Relaxed structures from a DFT study of the Ni vacancy on Ni/Si-terminated fluorite NiSi2(331)

They can include metastable forms and reference structures, such as a clean host or a free molecule. Learned potentials proposed many of the starting structures, and made any amorphous part.

A slab (Ni23Si45), relaxed in r2SCAN with the first 30 atoms held:
68
Lattice="5.7128 -8.3005 0 5.7128 8.3005 0 0 0 24" pbc="T T F"
Ni 3.808 -3.495 6.5
Ni 7.617 -3.495 6.5
Ni 5.713 4.806 6.5
Si 1.904 -2.184 6.809
Si 5.713 -2.184 6.809
Si 9.521 -2.184 6.809
Si 1.904 0.437 7.427
Si 5.713 0.437 7.427
Si 9.521 0.437 7.427
Ni 5.713 -6.553 7.736
Ni 3.809 1.748 7.736
Ni 7.617 1.747 7.736
Si 3.808 -5.242 8.045
Si 7.617 -5.242 8.045
Si 5.713 3.058 8.045
Si 3.809 -2.621 8.662
Si 7.617 -2.621 8.662
Si 5.713 5.679 8.662
Ni 1.904 -1.311 8.971
Ni 5.713 -1.311 8.971
Ni 9.521 -1.311 8.971
Si 0 0 9.28
Si 3.808 0 9.28
Si 7.617 0 9.28
Si 5.713 -5.679 9.898
Si 3.809 2.621 9.898
Si 7.617 2.621 9.898
Ni 3.808 -4.369 10.207
Ni 7.617 -4.369 10.207
Ni 5.713 3.932 10.207
Si 5.715 -3.069 10.482
Si 3.81 5.236 10.498
Si 7.617 5.241 10.512
Si 1.91 -0.414 11.129
Si 5.71 -0.417 11.108
Si 9.51 -0.426 11.116
Ni 5.698 -7.407 11.441
Ni 3.815 0.902 11.434
Ni 7.609 0.905 11.443
Si 1.909 2.197 11.793
Si 5.698 2.222 11.815
Si 9.527 2.22 11.798
Si 3.819 -3.51 12.415
Si 7.617 -3.493 12.377
Si 5.719 4.816 12.395
Ni 1.914 -2.164 12.614
Ni 5.711 -2.177 12.557
Ni 9.52 -2.178 12.594
Si 3.825 -0.874 12.943
Si 7.615 -0.897 12.943
Si 5.71 7.413 12.931
Si 7.615 1.78 13.639
Si 5.749 -6.551 13.69
Si 3.792 1.764 13.725
Ni 7.619 -5.181 13.866
Ni 5.743 3.129 13.922
Ni 3.831 -5.222 13.958
Si 5.75 -3.852 14.273
Si 3.81 4.413 14.286
Si 7.632 4.446 14.292
Si 5.794 -1.438 14.805
Si 2.124 -1.478 14.908
Si 9.441 -1.477 14.869
Ni 3.958 -0.133 14.996
Ni 7.66 -0.061 15.004
Si 5.743 8.12 15.242
Si 5.759 1.252 15.327
Si 9.441 1.308 15.454

A slab (Ni23Si45), relaxed in r2SCAN with the first 30 atoms held:
68
Lattice="5.7128 -8.3005 0 5.7128 8.3005 0 0 0 24" pbc="T T F"
Ni 3.808 -3.495 6.5
Ni 7.617 -3.495 6.5
Ni 5.713 4.806 6.5
Si 1.904 -2.184 6.809
Si 5.713 -2.184 6.809
Si 9.521 -2.184 6.809
Si 1.904 0.437 7.427
Si 5.713 0.437 7.427
Si 9.521 0.437 7.427
Ni 5.713 -6.553 7.736
Ni 3.809 1.748 7.736
Ni 7.617 1.747 7.736
Si 3.808 -5.242 8.045
Si 7.617 -5.242 8.045
Si 5.713 3.058 8.045
Si 3.809 -2.621 8.662
Si 7.617 -2.621 8.662
Si 5.713 5.679 8.662
Ni 1.904 -1.311 8.971
Ni 5.713 -1.311 8.971
Ni 9.521 -1.311 8.971
Si 0 0 9.28
Si 3.808 0 9.28
Si 7.617 0 9.28
Si 5.713 -5.679 9.898
Si 3.809 2.621 9.898
Si 7.617 2.621 9.898
Ni 3.808 -4.369 10.207
Ni 7.617 -4.369 10.207
Ni 5.713 3.932 10.207
Si 5.713 -3.062 10.486
Si 3.817 5.242 10.491
Si 7.609 5.242 10.492
Si 1.904 -0.422 11.116
Si 5.713 -0.401 11.109
Si 9.522 -0.421 11.116
Ni 3.811 0.914 11.448
Ni 7.615 0.914 11.447
Ni 5.713 -7.427 11.505
Si 1.891 2.221 11.793
Si 5.713 2.231 11.796
Si 9.534 2.221 11.793
Si 3.823 -3.484 12.384
Si 7.602 -3.484 12.384
Si 5.713 4.806 12.389
Ni 1.899 -2.181 12.571
Ni 5.713 -2.152 12.56
Ni 9.526 -2.181 12.571
Si 3.799 -0.891 12.948
Si 7.626 -0.891 12.947
Si 5.712 7.473 13.267
Si 3.792 1.794 13.661
Si 7.633 1.795 13.66
Si 5.712 -6.615 13.767
Ni 3.83 -5.171 13.927
Ni 7.595 -5.17 13.927
Ni 5.712 3.102 13.943
Si 5.712 -3.79 14.265
Si 3.809 4.455 14.278
Si 7.616 4.455 14.278
Si 1.909 -1.396 14.775
Si 5.712 -1.382 14.828
Si 9.515 -1.395 14.775
Ni 3.788 -0.057 15.006
Ni 7.635 -0.057 15.006
Si 5.712 1.212 15.331
Si 1.938 1.259 15.334
Si 9.485 1.258 15.335

A slab (Ni23Si45), relaxed in r2SCAN with the first 30 atoms held:
68
Lattice="5.7128 -8.3005 0 5.7128 8.3005 0 0 0 24" pbc="T T F"
Ni 3.808 -3.495 6.5
Ni 7.617 -3.495 6.5
Ni 5.713 4.806 6.5
Si 1.904 -2.184 6.809
Si 5.713 -2.184 6.809
Si 9.521 -2.184 6.809
Si 1.904 0.437 7.427
Si 5.713 0.437 7.427
Si 9.521 0.437 7.427
Ni 5.713 -6.553 7.736
Ni 3.809 1.748 7.736
Ni 7.617 1.747 7.736
Si 3.808 -5.242 8.045
Si 7.617 -5.242 8.045
Si 5.713 3.058 8.045
Si 3.809 -2.621 8.662
Si 7.617 -2.621 8.662
Si 5.713 5.679 8.662
Ni 1.904 -1.311 8.971
Ni 5.713 -1.311 8.971
Ni 9.521 -1.311 8.971
Si 0 0 9.28
Si 3.808 0 9.28
Si 7.617 0 9.28
Si 5.713 -5.679 9.898
Si 3.809 2.621 9.898
Si 7.617 2.621 9.898
Ni 3.808 -4.369 10.207
Ni 7.617 -4.369 10.207
Ni 5.713 3.932 10.207
Si 5.708 -3.058 10.505
Si 3.814 5.243 10.505
Si 7.617 5.253 10.545
Si 1.904 -0.454 11.142
Si 5.714 -0.442 11.114
Si 9.52 -0.442 11.114
Ni 5.693 -7.429 11.434
Ni 3.829 0.871 11.434
Ni 7.617 0.889 11.418
Si 1.904 2.188 11.746
Si 5.708 2.198 11.756
Si 9.526 2.198 11.756
Si 3.817 -3.508 12.425
Si 7.617 -3.519 12.404
Si 5.705 4.792 12.425
Ni 5.707 -2.175 12.606
Ni 9.527 -2.175 12.606
Ni 1.904 -2.18 12.701
Si 7.617 -0.905 12.929
Si 3.79 -0.862 13.035
Si 5.732 7.438 13.035
Si 7.617 1.761 13.588
Si 5.762 -6.62 13.673
Si 3.76 1.681 13.673
Ni 3.841 -5.282 13.897
Ni 7.617 -5.259 13.855
Ni 5.681 3.019 13.897
Si 7.617 4.295 14.184
Si 5.741 -3.911 14.276
Si 3.78 4.389 14.276
Ni 1.904 0.219 14.39
Si 5.784 -1.479 14.865
Si 9.45 -1.48 14.865
Ni 7.617 -0.068 14.988
Si 5.762 1.231 15.347
Si 9.472 1.231 15.347
Si 3.835 -0.188 15.488
Si 5.686 8.112 15.488

A slab (Ni23Si45), relaxed in r2SCAN with the first 30 atoms held:
68
Lattice="5.7128 -8.3005 0 5.7128 8.3005 0 0 0 24" pbc="T T F"
Ni 3.808 -3.495 6.5
Ni 7.617 -3.495 6.5
Ni 5.713 4.806 6.5
Si 1.904 -2.184 6.809
Si 5.713 -2.184 6.809
Si 9.521 -2.184 6.809
Si 1.904 0.437 7.427
Si 5.713 0.437 7.427
Si 9.521 0.437 7.427
Ni 5.713 -6.553 7.736
Ni 3.809 1.748 7.736
Ni 7.617 1.747 7.736
Si 3.808 -5.242 8.045
Si 7.617 -5.242 8.045
Si 5.713 3.058 8.045
Si 3.809 -2.621 8.662
Si 7.617 -2.621 8.662
Si 5.713 5.679 8.662
Ni 1.904 -1.311 8.971
Ni 5.713 -1.311 8.971
Ni 9.521 -1.311 8.971
Si 0 0 9.28
Si 3.808 0 9.28
Si 7.617 0 9.28
Si 5.713 -5.679 9.898
Si 3.809 2.621 9.898
Si 7.617 2.621 9.898
Ni 3.808 -4.369 10.207
Ni 7.617 -4.369 10.207
Ni 5.713 3.932 10.207
Si 5.709 -3.055 10.518
Si 3.809 5.225 10.473
Si 7.616 5.259 10.546
Si 1.911 -0.426 11.136
Si 5.728 -0.437 11.125
Si 9.526 -0.443 11.101
Ni 5.701 -7.408 11.445
Ni 3.849 0.882 11.441
Ni 7.639 0.889 11.421
Si 1.913 2.191 11.753
Si 5.734 2.195 11.759
Si 9.546 2.231 11.791
Si 3.8 -3.459 12.432
Si 7.615 -3.538 12.407
Si 5.722 4.749 12.394
Ni 5.7 -2.162 12.622
Ni 9.524 -2.224 12.553
Ni 1.864 -2.14 12.693
Si 7.648 -0.921 12.921
Si 5.668 7.456 12.977
Si 3.793 -0.834 13.055
Si 7.74 1.73 13.61
Si 3.876 1.719 13.702
Si 5.867 -6.72 13.817
Ni 7.675 -5.277 13.871
Ni 3.866 -5.185 13.923
Ni 5.794 2.996 13.914
Si 3.859 4.371 14.245
Si 5.797 -3.911 14.269
Si 7.595 4.429 14.31
Ni 2.206 0.328 14.509
Si 9.835 -1.527 14.809
Si 5.948 -1.495 14.889
Ni 7.857 -0.144 14.998
Si 6.811 6.703 15.065
Si 9.589 1.25 15.28
Si 5.985 1.22 15.371
Si 4.081 -0.167 15.578

A slab (Ni23Si45), relaxed in r2SCAN with the first 30 atoms held:
68
Lattice="5.7128 -8.3005 0 5.7128 8.3005 0 0 0 24" pbc="T T F"
Ni 3.808 -3.495 6.5
Ni 7.617 -3.495 6.5
Ni 5.713 4.806 6.5
Si 1.904 -2.184 6.809
Si 5.713 -2.184 6.809
Si 9.521 -2.184 6.809
Si 1.904 0.437 7.427
Si 5.713 0.437 7.427
Si 9.521 0.437 7.427
Ni 5.713 -6.553 7.736
Ni 3.809 1.748 7.736
Ni 7.617 1.747 7.736
Si 3.808 -5.242 8.045
Si 7.617 -5.242 8.045
Si 5.713 3.058 8.045
Si 3.809 -2.621 8.662
Si 7.617 -2.621 8.662
Si 5.713 5.679 8.662
Ni 1.904 -1.311 8.971
Ni 5.713 -1.311 8.971
Ni 9.521 -1.311 8.971
Si 0 0 9.28
Si 3.808 0 9.28
Si 7.617 0 9.28
Si 5.713 -5.679 9.898
Si 3.809 2.621 9.898
Si 7.617 2.621 9.898
Ni 3.808 -4.369 10.207
Ni 7.617 -4.369 10.207
Ni 5.713 3.932 10.207
Si 5.713 -3.062 10.495
Si 3.811 5.235 10.502
Si 7.615 5.235 10.502
Si 1.929 -0.432 11.118
Si 5.713 -0.4 11.115
Si 9.497 -0.433 11.117
Ni 5.713 -7.437 11.392
Ni 3.813 0.915 11.45
Ni 7.614 0.915 11.451
Si 1.919 2.22 11.809
Si 5.713 2.221 11.839
Si 9.507 2.22 11.809
Si 3.821 -3.514 12.412
Si 7.605 -3.515 12.412
Si 5.713 4.804 12.393
Ni 1.91 -2.184 12.6
Ni 5.713 -2.15 12.573
Ni 9.516 -2.185 12.599
Si 3.8 -0.877 12.948
Si 7.627 -0.878 12.948
Si 5.713 7.384 12.931
Si 5.713 -6.607 13.464
Si 3.773 1.786 13.754
Si 7.654 1.785 13.755
Ni 5.714 3.137 13.926
Ni 3.887 -5.204 13.96
Ni 7.54 -5.205 13.96
Si 5.713 -3.773 14.3
Si 3.79 4.419 14.302
Si 7.637 4.42 14.301
Si 5.713 -1.422 14.845
Si 2.061 -1.502 14.889
Si 9.368 -1.502 14.888
Ni 3.876 -0.127 15.004
Ni 7.552 -0.128 15.003
Si 5.715 8.11 15.232
Si 5.715 1.27 15.368
Si 5.714 -5.936 15.678

A slab (Ni23Si45), relaxed in r2SCAN with the first 30 atoms held:
68
Lattice="5.7128 -8.3005 0 5.7128 8.3005 0 0 0 24" pbc="T T F"
Ni 3.808 -3.495 6.5
Ni 7.617 -3.495 6.5
Ni 5.713 4.806 6.5
Si 1.904 -2.184 6.809
Si 5.713 -2.184 6.809
Si 9.521 -2.184 6.809
Si 1.904 0.437 7.427
Si 5.713 0.437 7.427
Si 9.521 0.437 7.427
Ni 5.713 -6.553 7.736
Ni 3.809 1.748 7.736
Ni 7.617 1.747 7.736
Si 3.808 -5.242 8.045
Si 7.617 -5.242 8.045
Si 5.713 3.058 8.045
Si 3.809 -2.621 8.662
Si 7.617 -2.621 8.662
Si 5.713 5.679 8.662
Ni 1.904 -1.311 8.971
Ni 5.713 -1.311 8.971
Ni 9.521 -1.311 8.971
Si 0 0 9.28
Si 3.808 0 9.28
Si 7.617 0 9.28
Si 5.713 -5.679 9.898
Si 3.809 2.621 9.898
Si 7.617 2.621 9.898
Ni 3.808 -4.369 10.207
Ni 7.617 -4.369 10.207
Ni 5.713 3.932 10.207
Si 5.711 -3.068 10.479
Si 3.805 5.24 10.52
Si 7.617 5.243 10.513
Si 1.907 -0.435 11.135
Si 5.722 -0.424 11.115
Si 9.517 -0.455 11.157
Ni 5.714 -7.409 11.446
Ni 3.81 0.899 11.436
Ni 7.625 0.889 11.421
Si 1.905 2.218 11.768
Si 5.723 2.2 11.768
Si 9.524 2.215 11.788
Si 3.82 -3.51 12.411
Si 7.602 -3.492 12.4
Si 5.726 4.799 12.409
Ni 5.705 -2.176 12.54
Ni 1.917 -2.173 12.633
Ni 9.521 -2.217 12.649
Si 3.831 -0.899 12.944
Si 7.625 -0.904 13.001
Si 5.694 7.399 12.963
Si 5.73 -6.531 13.649
Si 7.655 1.743 13.6
Si 3.813 1.788 13.624
Ni 7.607 -5.222 13.909
Ni 5.759 3.046 13.902
Ni 3.852 -5.217 13.961
Si 3.825 4.334 14.168
Si 5.728 -3.811 14.268
Si 7.627 4.405 14.276
Si 5.691 -1.405 14.809
Si 2.017 -1.5 14.937
Ni 3.771 -0.051 14.997
Ni 7.534 0.01 15.018
Si 5.691 8.191 15.243
Si 5.663 1.216 15.337
Si 1.95 1.294 15.411
Si 9.396 1.27 15.404

A slab (Ni23Si45), relaxed in r2SCAN with the first 30 atoms held:
68
Lattice="5.7128 -8.3005 0 5.7128 8.3005 0 0 0 24" pbc="T T F"
Ni 3.808 -3.495 6.5
Ni 7.617 -3.495 6.5
Ni 5.713 4.806 6.5
Si 1.904 -2.184 6.809
Si 5.713 -2.184 6.809
Si 9.521 -2.184 6.809
Si 1.904 0.437 7.427
Si 5.713 0.437 7.427
Si 9.521 0.437 7.427
Ni 5.713 -6.553 7.736
Ni 3.809 1.748 7.736
Ni 7.617 1.747 7.736
Si 3.808 -5.242 8.045
Si 7.617 -5.242 8.045
Si 5.713 3.058 8.045
Si 3.809 -2.621 8.662
Si 7.617 -2.621 8.662
Si 5.713 5.679 8.662
Ni 1.904 -1.311 8.971
Ni 5.713 -1.311 8.971
Ni 9.521 -1.311 8.971
Si 0 0 9.28
Si 3.808 0 9.28
Si 7.617 0 9.28
Si 5.713 -5.679 9.898
Si 3.809 2.621 9.898
Si 7.617 2.621 9.898
Ni 3.808 -4.369 10.207
Ni 7.617 -4.369 10.207
Ni 5.713 3.932 10.207
Si 5.717 -3.055 10.508
Si 3.809 5.22 10.473
Si 7.613 5.245 10.509
Si 1.899 -0.413 11.117
Si 5.718 -0.413 11.117
Si 9.521 -0.426 11.124
Ni 3.808 0.917 11.432
Ni 5.716 -7.409 11.452
Ni 7.614 0.892 11.452
Si 1.891 2.223 11.803
Si 5.726 2.223 11.803
Si 9.521 2.204 11.796
Si 3.808 -3.464 12.388
Si 7.598 -3.505 12.396
Si 5.731 4.796 12.396
Ni 9.521 -2.242 12.525
Ni 1.891 -2.143 12.598
Ni 5.724 -2.143 12.598
Si 3.808 -0.868 12.937
Si 7.683 -0.891 13.01
Si 5.646 7.41 13.01
Si 3.808 1.847 13.619
Si 5.686 -6.54 13.69
Si 7.643 1.761 13.691
Ni 3.808 -5.161 13.871
Ni 7.6 -5.196 13.937
Ni 5.729 3.104 13.937
Si 5.695 -3.84 14.284
Si 3.808 4.497 14.254
Si 7.634 4.461 14.283
Ni 9.521 -1.25 14.669
Si 1.989 -1.395 14.837
Si 5.627 -1.395 14.837
Ni 3.808 0.002 14.983
Si 7.692 -0.123 15.338
Si 5.637 8.177 15.338
Si 1.939 1.285 15.403
Si 5.678 1.284 15.403

A slab (Ni23Si45), relaxed in r2SCAN with the first 30 atoms held:
68
Lattice="5.7128 -8.3005 0 5.7128 8.3005 0 0 0 24" pbc="T T F"
Ni 3.808 -3.495 6.5
Ni 7.617 -3.495 6.5
Ni 5.713 4.806 6.5
Si 1.904 -2.184 6.809
Si 5.713 -2.184 6.809
Si 9.521 -2.184 6.809
Si 1.904 0.437 7.427
Si 5.713 0.437 7.427
Si 9.521 0.437 7.427
Ni 5.713 -6.553 7.736
Ni 3.809 1.748 7.736
Ni 7.617 1.747 7.736
Si 3.808 -5.242 8.045
Si 7.617 -5.242 8.045
Si 5.713 3.058 8.045
Si 3.809 -2.621 8.662
Si 7.617 -2.621 8.662
Si 5.713 5.679 8.662
Ni 1.904 -1.311 8.971
Ni 5.713 -1.311 8.971
Ni 9.521 -1.311 8.971
Si 0 0 9.28
Si 3.808 0 9.28
Si 7.617 0 9.28
Si 5.713 -5.679 9.898
Si 3.809 2.621 9.898
Si 7.617 2.621 9.898
Ni 3.808 -4.369 10.207
Ni 7.617 -4.369 10.207
Ni 5.713 3.932 10.207
Si 5.723 -3.057 10.487
Si 3.798 5.235 10.487
Si 7.617 5.249 10.515
Si 1.916 -0.419 11.129
Si 5.717 -0.429 11.117
Si 9.511 -0.425 11.122
Ni 3.81 0.923 11.441
Ni 5.726 -7.41 11.46
Ni 7.605 0.878 11.465
Si 1.903 2.233 11.789
Si 5.718 2.227 11.772
Si 9.521 2.2 11.78
Si 3.815 -3.531 12.422
Si 7.598 -3.507 12.4
Si 5.722 4.846 12.369
Ni 9.486 -2.212 12.546
Ni 1.926 -2.152 12.625
Ni 5.706 -2.186 12.556
Si 3.85 -0.873 12.935
Si 5.656 7.401 12.985
Si 7.693 -0.792 13.329
Si 7.56 1.76 13.634
Si 3.854 1.857 13.64
Si 5.753 -6.579 13.701
Ni 5.736 3.168 13.886
Ni 3.83 -5.289 13.952
Ni 7.615 -5.222 13.951
Si 5.72 -3.837 14.265
Si 7.662 4.436 14.27
Si 3.806 4.511 14.259
Ni 9.62 -1.126 14.643
Si 5.76 -1.398 14.758
Si 2.157 -1.481 14.897
Ni 3.909 -0.01 14.997
Si 9.336 1.038 15.201
Si 5.731 1.331 15.318
Si 2.017 1.292 15.433
Si 5.848 8.072 15.355
